Relaxed surfaces of TaCr11Ca12O48 (C222)

Miller indices refer to the conventional cell with roughly a = 30.7 Å, b = 6.3 Å, c = 10.2 Å. A slab's termination, or an adsorbate's site, needn't be the most stable one. Unless it was free, the lattice is the bulk crystal's, which may come from another functional.

A (301) slab (24 Ca, 22 Cr, 96 O and 2 Ta atoms, net moment 2 μB), relaxed in r2SCAN+U:
144
Lattice="6.3042 0 0 0 43.4727 0 0 0 21.5044" pbc="T T F"
O 4.835 28.949 7.497
O 5.687 10.877 7.56
O 5.839 25.277 7.646
O 5.309 0.013 7.653
O 5.735 3.628 7.667
O 5.291 7.213 7.663
O 5.286 14.541 7.662
O 5.735 18.126 7.669
O 5.326 21.749 7.658
O 5.795 32.686 7.657
O 5.31 36.233 7.654
O 5.732 39.854 7.652
O 3.604 9.57 8.7
O 3.601 12.183 8.696
O 1.057 1.308 8.847
O 1.03 8.541 8.822
Cr 4.615 10.878 8.757
O 1.024 13.21 8.818
O 1.094 23.023 8.841
O 3.692 24.122 8.824
O 3.909 26.754 8.789
O 1.069 30.369 8.823
O 3.835 31.255 8.816
O 3.673 33.878 8.843
O 1.07 34.952 8.842
O 1.047 37.548 8.847
O 3.685 38.554 8.848
O 3.682 41.157 8.837
O 1.055 42.18 8.837
Cr 0.033 0.008 8.885
O 3.689 2.327 8.862
Cr 4.712 3.628 8.903
O 3.689 4.928 8.861
O 1.053 5.943 8.869
Cr 0.02 7.238 8.891
Cr 0.015 14.513 8.89
O 1.049 15.807 8.87
O 3.686 16.827 8.859
Cr 4.713 18.125 8.905
O 3.695 19.431 8.868
O 1.056 20.428 8.855
Cr 0.05 21.738 8.891
Cr 4.796 25.359 8.863
O 1.107 27.588 8.86
Ta 6.205 28.965 8.888
Cr 4.758 32.626 8.881
Cr 0.034 36.242 8.887
Cr 4.707 39.857 8.885
Ca 3.205 0.005 9.031
Ca 1.541 3.626 9.041
Ca 3.194 7.254 9.029
Ca 1.45 10.877 8.951
Ca 3.19 14.498 9.029
Ca 1.544 18.118 9.046
Ca 3.225 21.756 9.033
Ca 1.586 25.339 9.037
Ca 1.562 32.63 9.041
Ca 3.207 36.229 9.03
Ca 1.537 39.862 9.03
Ca 3.049 29 9.177
O 5.535 10.88 10.131
O 5.351 0.002 10.221
O 5.703 3.628 10.236
O 5.347 7.271 10.233
O 5.341 14.477 10.232
O 5.703 18.118 10.238
O 5.364 21.762 10.223
O 5.742 25.322 10.219
O 5.719 32.65 10.23
O 5.348 36.229 10.22
O 5.693 39.865 10.22
O 5.151 28.99 10.38
O 2 10.877 11.136
O 2.545 0.006 11.264
O 2.207 3.645 11.275
O 2.584 7.21 11.285
O 2.578 14.539 11.282
O 2.208 18.11 11.279
O 2.555 21.751 11.262
O 2.198 25.389 11.274
O 2.178 32.596 11.28
O 2.539 36.237 11.261
O 2.196 39.87 11.263
O 2.38 29.004 11.386
Ca 6.202 10.882 12.342
Ca 4.692 0.004 12.454
Ca 0.068 3.643 12.465
Ca 4.732 7.229 12.469
Ca 4.724 14.517 12.471
Ca 0.067 18.114 12.468
Ca 4.699 21.749 12.456
Ca 0.045 25.372 12.477
Ca 0.028 32.617 12.483
Ca 4.684 36.242 12.452
Ca 0.049 39.865 12.453
Cr 1.558 0.013 12.599
O 0.54 1.318 12.639
O 4.205 2.316 12.647
Cr 3.198 3.625 12.608
Cr 1.636 7.244 12.641
Ta 3.052 10.863 12.628
Cr 1.621 14.514 12.633
Cr 3.198 18.129 12.612
O 4.21 19.436 12.649
O 0.546 20.44 12.634
Cr 1.564 21.744 12.596
O 0.539 23.043 12.639
O 4.211 24.063 12.636
Cr 3.174 25.356 12.617
Ca 4.599 28.998 12.565
Cr 3.158 32.633 12.621
O 4.19 33.929 12.638
O 0.525 34.943 12.641
Cr 1.549 36.242 12.594
O 0.528 37.545 12.631
O 4.202 38.561 12.638
Cr 3.181 39.863 12.599
O 4.207 41.162 12.647
O 0.531 42.187 12.645
O 4.24 4.911 12.655
O 0.533 6.005 12.677
O 0.745 8.636 12.715
O 4.25 9.479 12.668
O 4.232 12.261 12.684
O 0.711 13.135 12.704
O 0.529 15.761 12.666
O 4.236 16.84 12.66
O 4.181 26.661 12.687
O 4.169 31.331 12.691
O 0.451 27.687 12.814
Cr 1.459 28.997 12.759
O 0.443 30.301 12.821
O 2.584 0.012 13.833
O 2.169 3.638 13.84
O 2.17 18.122 13.845
O 2.588 21.745 13.831
O 2.141 25.327 13.844
O 2.126 32.66 13.85
O 2.573 36.247 13.829
O 2.153 39.86 13.831
O 2.678 7.16 13.859
O 2.659 14.587 13.856
O 1.684 10.852 14.018
O 2.531 28.995 13.957

A (301) slab with H added as an adsorbate (24 Ca, 22 Cr, 1 H, 96 O and 2 Ta atoms, net moment 1 μB), relaxed in r2SCAN+U with the first 60 atoms held:
145
Lattice="6.3042 0 0 0 43.4727 0 0 0 21.5044" pbc="T T F"
O 5.692 10.87 6.254
O 4.823 28.839 6.269
O 5.319 0.011 6.427
O 5.756 3.622 6.425
O 5.316 7.207 6.39
O 5.276 14.553 6.351
O 5.728 18.129 6.37
O 5.33 21.779 6.382
O 5.878 25.268 6.385
O 5.738 32.678 6.446
O 5.293 36.231 6.443
O 5.729 39.856 6.436
O 3.622 9.571 7.42
O 3.599 12.185 7.374
O 1.054 8.542 7.543
Cr 4.623 10.887 7.453
O 1.013 13.217 7.504
O 3.699 24.16 7.545
O 3.995 26.804 7.521
O 1.022 30.343 7.541
O 1.07 1.308 7.616
O 3.707 2.33 7.625
O 3.713 4.931 7.613
O 1.083 5.943 7.597
Cr 0.048 7.237 7.615
Ca 1.457 10.888 7.648
Cr 0 14.518 7.583
O 1.032 15.814 7.573
O 3.672 16.838 7.559
Cr 4.702 18.134 7.603
O 3.688 19.443 7.561
O 1.05 20.433 7.566
Cr 0.053 21.748 7.615
O 1.107 23.025 7.581
Cr 4.83 25.372 7.594
O 3.751 31.288 7.616
O 1.04 34.944 7.64
O 1.04 37.543 7.625
O 3.678 38.559 7.63
O 3.683 41.161 7.624
O 1.059 42.179 7.617
Cr 0.042 0.01 7.66
Cr 4.733 3.629 7.661
Ca 3.175 14.504 7.719
O 1.135 27.568 7.663
Ta 6.193 28.915 7.653
Cr 4.712 32.632 7.679
O 3.649 33.902 7.651
Cr 0.016 36.242 7.675
Cr 4.703 39.859 7.67
Ca 3.214 0.007 7.805
Ca 1.561 3.626 7.795
Ca 3.223 7.26 7.757
Ca 1.533 18.121 7.751
Ca 3.23 21.764 7.755
Ca 1.602 25.333 7.79
Ca 1.527 32.61 7.821
Ca 3.187 36.235 7.821
Ca 1.532 39.856 7.813
Ca 3.036 29.025 7.942
O 5.553 10.91 8.82
O 5.318 14.487 8.917
O 5.688 18.128 8.94
O 5.364 21.763 8.946
O 5.36 0.01 8.995
O 5.724 3.633 8.993
O 5.374 7.274 8.955
O 5.758 25.305 8.959
O 5.688 32.634 9.019
O 5.332 36.245 9.009
O 5.691 39.861 9.004
O 5.143 28.991 9.145
O 2.014 10.872 9.868
O 2.552 0.004 10.039
O 2.225 3.633 10.032
O 2.613 7.196 9.999
O 2.554 14.563 9.971
O 2.197 18.133 9.987
O 2.559 21.758 9.984
O 2.213 25.392 10.021
O 2.191 39.864 10.048
O 2.153 32.587 10.065
O 2.521 36.246 10.051
O 2.381 29.036 10.16
Ca 6.232 10.859 11.024
Ca 4.708 14.519 11.146
Ca 4.699 0.008 11.227
Ca 0.081 3.641 11.223
Ca 4.755 7.236 11.194
Ca 0.049 18.137 11.17
Ca 4.701 21.756 11.181
Ca 0.056 25.385 11.221
Ca 4.668 36.247 11.24
Ca 0.045 39.868 11.237
Cr 1.639 7.24 11.339
Ta 3.098 10.872 11.341
O 4.272 12.257 11.336
O 0.591 13.205 11.313
Cr 1.572 14.526 11.304
Cr 3.182 18.14 11.323
Cr 1.568 21.753 11.318
Ca 4.596 29.012 11.334
Ca 0.008 32.623 11.265
Cr 1.566 0.011 11.373
O 0.55 1.317 11.413
O 4.223 2.318 11.414
Cr 3.211 3.626 11.367
O 4.249 4.915 11.409
O 0.555 5.985 11.394
O 0.719 8.609 11.368
O 4.293 9.488 11.396
O 0.529 15.812 11.376
O 4.203 16.839 11.375
O 4.209 19.439 11.361
O 0.541 20.454 11.354
O 0.548 23.054 11.365
O 4.223 24.066 11.384
Cr 3.186 25.358 11.366
O 4.19 26.664 11.437
Cr 3.137 32.635 11.402
O 4.166 33.932 11.41
O 0.506 34.946 11.428
Cr 1.534 36.244 11.387
O 0.516 37.548 11.431
O 4.196 38.563 11.429
Cr 3.177 39.866 11.383
O 4.205 41.164 11.423
O 0.535 42.187 11.42
Cr 1.457 29.005 11.531
O 4.153 31.335 11.482
O 0.455 27.69 11.564
O 0.434 30.302 11.611
O 2.591 0.01 12.607
O 2.182 3.641 12.6
O 2.665 7.206 12.574
O 2.589 14.48 12.554
O 2.153 18.147 12.555
O 2.59 21.746 12.554
O 2.149 25.328 12.591
O 2.11 32.669 12.634
O 2.56 36.241 12.62
O 2.15 39.871 12.616
O 2.527 28.987 12.73
O 1.794 11.001 12.791
H 1.768 11.818 13.305

A (301) slab with H added as an adsorbate (24 Ca, 22 Cr, 1 H, 96 O and 2 Ta atoms, net moment 1 μB), relaxed in r2SCAN+U with the first 60 atoms held:
145
Lattice="6.3042 0 0 0 43.4727 0 0 0 21.5044" pbc="T T F"
O 5.692 10.87 6.254
O 4.823 28.839 6.269
O 5.319 0.011 6.427
O 5.756 3.622 6.425
O 5.316 7.207 6.39
O 5.276 14.553 6.351
O 5.728 18.129 6.37
O 5.33 21.779 6.382
O 5.878 25.268 6.385
O 5.738 32.678 6.446
O 5.293 36.231 6.443
O 5.729 39.856 6.436
O 3.622 9.571 7.42
O 3.599 12.185 7.374
O 1.054 8.542 7.543
Cr 4.623 10.887 7.453
O 1.013 13.217 7.504
O 3.699 24.16 7.545
O 3.995 26.804 7.521
O 1.022 30.343 7.541
O 1.07 1.308 7.616
O 3.707 2.33 7.625
O 3.713 4.931 7.613
O 1.083 5.943 7.597
Cr 0.048 7.237 7.615
Ca 1.457 10.888 7.648
Cr 0 14.518 7.583
O 1.032 15.814 7.573
O 3.672 16.838 7.559
Cr 4.702 18.134 7.603
O 3.688 19.443 7.561
O 1.05 20.433 7.566
Cr 0.053 21.748 7.615
O 1.107 23.025 7.581
Cr 4.83 25.372 7.594
O 3.751 31.288 7.616
O 1.04 34.944 7.64
O 1.04 37.543 7.625
O 3.678 38.559 7.63
O 3.683 41.161 7.624
O 1.059 42.179 7.617
Cr 0.042 0.01 7.66
Cr 4.733 3.629 7.661
Ca 3.175 14.504 7.719
O 1.135 27.568 7.663
Ta 6.193 28.915 7.653
Cr 4.712 32.632 7.679
O 3.649 33.902 7.651
Cr 0.016 36.242 7.675
Cr 4.703 39.859 7.67
Ca 3.214 0.007 7.805
Ca 1.561 3.626 7.795
Ca 3.223 7.26 7.757
Ca 1.533 18.121 7.751
Ca 3.23 21.764 7.755
Ca 1.602 25.333 7.79
Ca 1.527 32.61 7.821
Ca 3.187 36.235 7.821
Ca 1.532 39.856 7.813
Ca 3.036 29.025 7.942
O 5.519 10.879 8.85
O 5.318 14.487 8.912
O 5.688 18.135 8.938
O 5.365 21.768 8.946
O 5.36 0.011 8.995
O 5.724 3.635 8.995
O 5.364 7.27 8.952
O 5.758 25.309 8.959
O 5.688 32.637 9.019
O 5.332 36.247 9.009
O 5.691 39.863 9.005
O 5.143 28.996 9.145
O 2.022 10.876 9.839
O 2.582 14.659 9.943
O 2.238 3.605 10.035
O 2.644 7.23 10.006
O 2.2 18.202 9.983
O 2.563 21.807 9.984
O 2.214 25.43 10.019
O 2.191 39.858 10.048
O 2.556 43.459 10.04
O 2.152 32.6 10.066
O 2.521 36.249 10.052
O 2.382 29.06 10.161
Ca 4.795 7.109 11.138
Ca 0.012 11.07 11.094
Ca 0.091 3.59 11.222
O 0.581 13.334 11.24
Ca 4.708 14.58 11.158
Ca 0.046 18.209 11.171
Ca 4.707 21.799 11.183
Ca 0.054 25.416 11.221
Ca 4.671 36.237 11.24
Ca 0.043 39.845 11.238
Ca 4.706 43.441 11.227
Cr 1.638 7.228 11.333
O 0.646 8.532 11.342
Ta 3.062 10.947 11.349
Cr 1.578 14.643 11.263
O 0.532 15.925 11.327
Cr 3.182 18.209 11.32
Cr 1.574 21.81 11.319
Ca 4.6 29.028 11.335
Ca 0.005 32.625 11.265
O 0.551 1.291 11.419
O 4.224 2.279 11.41
Cr 3.218 3.587 11.373
O 4.266 4.873 11.43
O 0.603 5.927 11.367
O 4.291 12.31 11.365
O 4.199 16.908 11.378
O 4.216 19.505 11.355
O 0.547 20.514 11.364
O 0.55 23.11 11.358
O 4.22 24.106 11.387
Cr 3.184 25.397 11.366
O 4.193 26.701 11.436
Cr 3.135 32.647 11.403
O 4.169 33.942 11.41
O 0.51 34.947 11.428
Cr 1.536 36.244 11.388
O 0.514 37.546 11.435
O 4.192 38.551 11.427
Cr 3.176 39.854 11.384
O 4.21 41.148 11.428
O 0.543 42.164 11.417
Cr 1.571 43.459 11.375
Cr 1.461 29.03 11.533
O 4.15 31.348 11.483
O 0.459 27.716 11.569
O 0.433 30.326 11.612
O 4.287 9.424 11.808
O 2.578 14.608 12.516
O 2.189 3.592 12.604
O 2.657 7.237 12.584
O 1.809 11.105 12.596
O 2.156 18.222 12.553
O 2.595 21.811 12.556
O 2.149 25.37 12.591
O 2.11 32.683 12.636
O 2.562 36.241 12.621
O 2.15 39.858 12.618
O 2.596 43.457 12.609
H 4.079 9.158 12.717
O 2.53 29.015 12.732

A (301) slab with H added as an adsorbate (24 Ca, 22 Cr, 1 H, 96 O and 2 Ta atoms, net moment 1 μB), relaxed in r2SCAN+U with the first 60 atoms held:
145
Lattice="6.3042 0 0 0 43.4727 0 0 0 21.5044" pbc="T T F"
O 5.692 10.87 6.254
O 4.823 28.839 6.269
O 5.319 0.011 6.427
O 5.756 3.622 6.425
O 5.316 7.207 6.39
O 5.276 14.553 6.351
O 5.728 18.129 6.37
O 5.33 21.779 6.382
O 5.878 25.268 6.385
O 5.738 32.678 6.446
O 5.293 36.231 6.443
O 5.729 39.856 6.436
O 3.622 9.571 7.42
O 3.599 12.185 7.374
O 1.054 8.542 7.543
Cr 4.623 10.887 7.453
O 1.013 13.217 7.504
O 3.699 24.16 7.545
O 3.995 26.804 7.521
O 1.022 30.343 7.541
O 1.07 1.308 7.616
O 3.707 2.33 7.625
O 3.713 4.931 7.613
O 1.083 5.943 7.597
Cr 0.048 7.237 7.615
Ca 1.457 10.888 7.648
Cr 0 14.518 7.583
O 1.032 15.814 7.573
O 3.672 16.838 7.559
Cr 4.702 18.134 7.603
O 3.688 19.443 7.561
O 1.05 20.433 7.566
Cr 0.053 21.748 7.615
O 1.107 23.025 7.581
Cr 4.83 25.372 7.594
O 3.751 31.288 7.616
O 1.04 34.944 7.64
O 1.04 37.543 7.625
O 3.678 38.559 7.63
O 3.683 41.161 7.624
O 1.059 42.179 7.617
Cr 0.042 0.01 7.66
Cr 4.733 3.629 7.661
Ca 3.175 14.504 7.719
O 1.135 27.568 7.663
Ta 6.193 28.915 7.653
Cr 4.712 32.632 7.679
O 3.649 33.902 7.651
Cr 0.016 36.242 7.675
Cr 4.703 39.859 7.67
Ca 3.214 0.007 7.805
Ca 1.561 3.626 7.795
Ca 3.223 7.26 7.757
Ca 1.533 18.121 7.751
Ca 3.23 21.764 7.755
Ca 1.602 25.333 7.79
Ca 1.527 32.61 7.821
Ca 3.187 36.235 7.821
Ca 1.532 39.856 7.813
Ca 3.036 29.025 7.942
O 5.519 10.942 8.85
O 5.369 7.263 8.948
O 5.315 14.481 8.917
O 5.69 18.129 8.94
O 5.365 21.764 8.946
O 5.36 0.007 8.995
O 5.723 3.628 8.993
O 5.758 25.305 8.959
O 5.688 32.633 9.019
O 5.332 36.243 9.009
O 5.691 39.858 9.004
O 5.143 28.989 9.145
O 2.031 10.916 9.837
O 2.22 3.576 10.034
O 2.612 7.112 9.976
O 2.61 14.539 9.969
O 2.215 18.173 9.985
O 2.565 21.785 9.985
O 2.214 25.408 10.021
O 2.19 39.838 10.048
O 2.553 43.439 10.039
O 2.152 32.582 10.065
O 2.522 36.232 10.052
O 2.382 29.041 10.161
Ca 0.021 10.71 11.092
Ca 4.762 14.661 11.107
Ca 0.066 3.569 11.224
Ca 4.735 7.194 11.188
Ca 0.069 18.184 11.168
Ca 4.711 21.802 11.182
Ca 0.054 25.411 11.221
Ca 4.671 36.237 11.24
Ca 0.041 39.842 11.238
Ca 4.702 43.446 11.228
Cr 1.604 7.142 11.294
O 0.604 8.45 11.253
Ta 3.072 10.831 11.347
O 0.621 13.247 11.321
Cr 1.608 14.553 11.297
O 0.57 15.853 11.319
Cr 3.198 18.192 11.321
Cr 1.576 21.785 11.319
Ca 4.599 29.025 11.335
Ca 0.005 32.624 11.266
O 0.549 1.264 11.422
O 4.228 2.272 11.411
Cr 3.201 3.572 11.372
O 4.223 4.87 11.426
O 0.559 5.859 11.372
O 4.309 9.473 11.36
O 4.24 16.903 11.379
O 4.211 19.495 11.356
O 0.549 20.485 11.361
O 0.554 23.084 11.36
O 4.227 24.091 11.39
Cr 3.184 25.38 11.367
O 4.186 26.686 11.435
Cr 3.135 32.632 11.402
O 4.164 33.928 11.409
O 0.505 34.932 11.428
Cr 1.536 36.228 11.388
O 0.519 37.531 11.435
O 4.198 38.537 11.428
Cr 3.175 39.839 11.384
O 4.202 41.135 11.426
O 0.537 42.141 11.415
Cr 1.568 43.437 11.375
Cr 1.46 29.014 11.532
O 4.155 31.334 11.483
O 0.454 27.7 11.569
O 0.437 30.31 11.611
O 4.281 12.363 11.815
O 2.601 7.191 12.549
O 2.631 14.56 12.544
O 2.172 3.565 12.604
O 1.818 10.678 12.594
O 2.171 18.192 12.553
O 2.597 21.784 12.555
O 2.149 25.35 12.592
O 2.11 32.666 12.635
O 2.562 36.223 12.621
O 2.15 39.839 12.618
O 2.593 43.432 12.609
H 4.085 12.613 12.731
O 2.529 28.996 12.731

A (301) slab with H added as an adsorbate (24 Ca, 22 Cr, 1 H, 96 O and 2 Ta atoms, net moment 1 μB), relaxed in r2SCAN+U with the first 60 atoms held:
145
Lattice="6.3042 0 0 0 43.4727 0 0 0 21.5044" pbc="T T F"
O 5.692 10.87 6.254
O 4.823 28.839 6.269
O 5.319 0.011 6.427
O 5.756 3.622 6.425
O 5.316 7.207 6.39
O 5.276 14.553 6.351
O 5.728 18.129 6.37
O 5.33 21.779 6.382
O 5.878 25.268 6.385
O 5.738 32.678 6.446
O 5.293 36.231 6.443
O 5.729 39.856 6.436
O 3.622 9.571 7.42
O 3.599 12.185 7.374
O 1.054 8.542 7.543
Cr 4.623 10.887 7.453
O 1.013 13.217 7.504
O 3.699 24.16 7.545
O 3.995 26.804 7.521
O 1.022 30.343 7.541
O 1.07 1.308 7.616
O 3.707 2.33 7.625
O 3.713 4.931 7.613
O 1.083 5.943 7.597
Cr 0.048 7.237 7.615
Ca 1.457 10.888 7.648
Cr 0 14.518 7.583
O 1.032 15.814 7.573
O 3.672 16.838 7.559
Cr 4.702 18.134 7.603
O 3.688 19.443 7.561
O 1.05 20.433 7.566
Cr 0.053 21.748 7.615
O 1.107 23.025 7.581
Cr 4.83 25.372 7.594
O 3.751 31.288 7.616
O 1.04 34.944 7.64
O 1.04 37.543 7.625
O 3.678 38.559 7.63
O 3.683 41.161 7.624
O 1.059 42.179 7.617
Cr 0.042 0.01 7.66
Cr 4.733 3.629 7.661
Ca 3.175 14.504 7.719
O 1.135 27.568 7.663
Ta 6.193 28.915 7.653
Cr 4.712 32.632 7.679
O 3.649 33.902 7.651
Cr 0.016 36.242 7.675
Cr 4.703 39.859 7.67
Ca 3.214 0.007 7.805
Ca 1.561 3.626 7.795
Ca 3.223 7.26 7.757
Ca 1.533 18.121 7.751
Ca 3.23 21.764 7.755
Ca 1.602 25.333 7.79
Ca 1.527 32.61 7.821
Ca 3.187 36.235 7.821
Ca 1.532 39.856 7.813
Ca 3.036 29.025 7.942
O 5.554 10.912 8.82
O 5.323 14.478 8.919
O 5.689 18.13 8.938
O 5.365 21.765 8.946
O 5.36 0.012 8.995
O 5.723 3.636 8.994
O 5.369 7.265 8.953
O 5.758 25.306 8.959
O 5.688 32.635 9.019
O 5.332 36.246 9.009
O 5.691 39.862 9.005
O 5.143 28.993 9.145
O 2.017 10.904 9.872
O 2.551 0.011 10.039
O 2.219 3.638 10.037
O 2.586 7.204 10.003
O 2.582 14.563 9.964
O 2.204 18.142 9.982
O 2.561 21.766 9.984
O 2.214 25.398 10.02
O 2.191 39.87 10.048
O 2.153 32.593 10.065
O 2.521 36.252 10.052
O 2.381 29.042 10.16
Ca 6.228 10.913 11.024
Ca 4.697 0.011 11.227
Ca 0.071 3.635 11.223
Ca 4.736 7.246 11.175
Ca 4.725 14.531 11.16
Ca 0.059 18.133 11.169
Ca 4.704 21.759 11.182
Ca 0.057 25.387 11.222
Ca 4.668 36.249 11.24
Ca 0.045 39.868 11.237
Cr 1.601 7.251 11.335
O 0.623 8.576 11.335
Ta 3.096 10.889 11.347
O 0.67 13.183 11.342
Cr 1.605 14.539 11.303
O 0.528 15.801 11.345
Cr 3.191 18.149 11.317
Cr 1.57 21.759 11.318
Ca 4.596 29.014 11.334
Ca 0.008 32.624 11.265
Cr 1.564 0.015 11.374
O 0.544 1.318 11.414
O 4.221 2.332 11.419
Cr 3.202 3.635 11.374
O 4.23 4.932 11.422
O 0.555 5.968 11.415
O 4.283 9.513 11.35
O 4.279 12.28 11.396
O 4.22 16.856 11.362
O 4.212 19.452 11.361
O 0.548 20.458 11.355
O 0.547 23.059 11.365
O 4.223 24.073 11.384
Cr 3.186 25.365 11.366
O 4.191 26.671 11.437
Cr 3.137 32.641 11.402
O 4.168 33.938 11.41
O 0.507 34.951 11.428
Cr 1.534 36.249 11.387
O 0.515 37.553 11.432
O 4.195 38.569 11.43
Cr 3.177 39.872 11.383
O 4.206 41.17 11.423
O 0.537 42.19 11.42
Cr 1.457 29.011 11.531
O 4.152 31.341 11.482
O 0.456 27.695 11.564
O 0.433 30.308 11.611
O 2.628 14.573 12.541
O 2.163 18.141 12.55
O 2.59 0.016 12.608
O 2.172 3.639 12.605
O 2.617 7.295 12.585
O 2.593 21.756 12.554
O 2.15 25.335 12.591
O 2.11 32.675 12.635
O 2.56 36.247 12.62
O 2.15 39.877 12.616
O 2.527 28.994 12.73
O 1.778 10.814 12.788
H 1.751 10.048 13.372

A (301) slab (24 Ca, 22 Cr, 96 O and 2 Ta atoms, net moment 2 μB), relaxed in r2SCAN+U with the first 60 atoms held:
144
Lattice="6.3042 0 0 0 43.4727 0 0 0 21.5044" pbc="T T F"
O 5.692 10.87 6.254
O 4.823 28.839 6.269
O 5.319 0.011 6.427
O 5.756 3.622 6.425
O 5.316 7.207 6.39
O 5.276 14.553 6.351
O 5.728 18.129 6.37
O 5.33 21.779 6.382
O 5.878 25.268 6.385
O 5.738 32.678 6.446
O 5.293 36.231 6.443
O 5.729 39.856 6.436
O 3.622 9.571 7.42
O 3.599 12.185 7.374
O 1.054 8.542 7.543
Cr 4.623 10.887 7.453
O 1.013 13.217 7.504
O 3.699 24.16 7.545
O 3.995 26.804 7.521
O 1.022 30.343 7.541
O 1.07 1.308 7.616
O 3.707 2.33 7.625
O 3.713 4.931 7.613
O 1.083 5.943 7.597
Cr 0.048 7.237 7.615
Ca 1.457 10.888 7.648
Cr 0 14.518 7.583
O 1.032 15.814 7.573
O 3.672 16.838 7.559
Cr 4.702 18.134 7.603
O 3.688 19.443 7.561
O 1.05 20.433 7.566
Cr 0.053 21.748 7.615
O 1.107 23.025 7.581
Cr 4.83 25.372 7.594
O 3.751 31.288 7.616
O 1.04 34.944 7.64
O 1.04 37.543 7.625
O 3.678 38.559 7.63
O 3.683 41.161 7.624
O 1.059 42.179 7.617
Cr 0.042 0.01 7.66
Cr 4.733 3.629 7.661
Ca 3.175 14.504 7.719
O 1.135 27.568 7.663
Ta 6.193 28.915 7.653
Cr 4.712 32.632 7.679
O 3.649 33.902 7.651
Cr 0.016 36.242 7.675
Cr 4.703 39.859 7.67
Ca 3.214 0.007 7.805
Ca 1.561 3.626 7.795
Ca 3.223 7.26 7.757
Ca 1.533 18.121 7.751
Ca 3.23 21.764 7.755
Ca 1.602 25.333 7.79
Ca 1.527 32.61 7.821
Ca 3.187 36.235 7.821
Ca 1.532 39.856 7.813
Ca 3.036 29.025 7.942
O 5.546 10.916 8.824
O 5.321 14.474 8.92
O 5.689 18.13 8.938
O 5.365 21.763 8.946
O 5.36 0.012 8.995
O 5.725 3.634 8.994
O 5.379 7.275 8.96
O 5.758 25.305 8.959
O 5.688 32.635 9.019
O 5.332 36.246 9.009
O 5.69 39.862 9.005
O 5.143 28.992 9.145
O 2.005 10.878 9.836
O 2.552 0.014 10.038
O 2.227 3.648 10.031
O 2.619 7.198 10.019
O 2.552 14.529 9.967
O 2.197 18.131 9.981
O 2.559 21.753 9.984
O 2.213 25.389 10.02
O 2.191 39.871 10.047
O 2.153 32.59 10.065
O 2.52 36.25 10.051
O 2.381 29.036 10.159
Ca 6.203 10.907 11.039
Ca 4.699 0.007 11.227
Ca 0.091 3.653 11.222
Ca 4.767 7.224 11.19
Ca 4.697 14.502 11.164
Ca 0.053 18.121 11.169
Ca 4.701 21.746 11.182
Ca 0.057 25.377 11.222
Ca 4.667 36.246 11.24
Ca 0.045 39.87 11.237
O 4.296 9.461 11.335
Ta 3.055 10.814 11.329
Cr 1.582 14.517 11.309
O 0.514 15.784 11.342
O 4.212 16.832 11.349
Cr 3.186 18.129 11.315
Cr 1.567 21.745 11.317
Ca 4.595 29.007 11.334
Ca 0.008 32.62 11.265
Cr 1.565 0.022 11.373
O 0.551 1.331 11.412
O 4.217 2.32 11.413
Cr 3.22 3.635 11.362
O 4.272 4.913 11.396
O 0.561 6.042 11.428
Cr 1.688 7.258 11.383
O 4.196 12.237 11.429
O 0.629 13.167 11.37
O 4.208 19.431 11.365
O 0.544 20.445 11.353
O 0.546 23.046 11.365
O 4.222 24.062 11.383
Cr 3.186 25.355 11.365
O 4.191 26.66 11.437
Cr 3.137 32.636 11.402
O 4.167 33.933 11.41
O 0.506 34.95 11.427
Cr 1.533 36.248 11.386
O 0.514 37.552 11.43
O 4.193 38.568 11.428
Cr 3.177 39.872 11.382
O 4.207 41.168 11.423
O 0.536 42.199 11.419
O 0.847 8.685 11.458
Cr 1.456 29.004 11.529
O 4.151 31.336 11.48
O 0.456 27.688 11.562
O 0.432 30.301 11.61
O 2.611 14.564 12.54
O 2.158 18.116 12.547
O 2.591 0.02 12.606
O 2.191 3.665 12.595
O 2.735 7.155 12.594
O 2.59 21.74 12.553
O 2.15 25.324 12.59
O 2.11 32.67 12.633
O 2.559 36.246 12.619
O 2.15 39.878 12.615
O 1.689 10.763 12.717
O 2.526 28.986 12.728
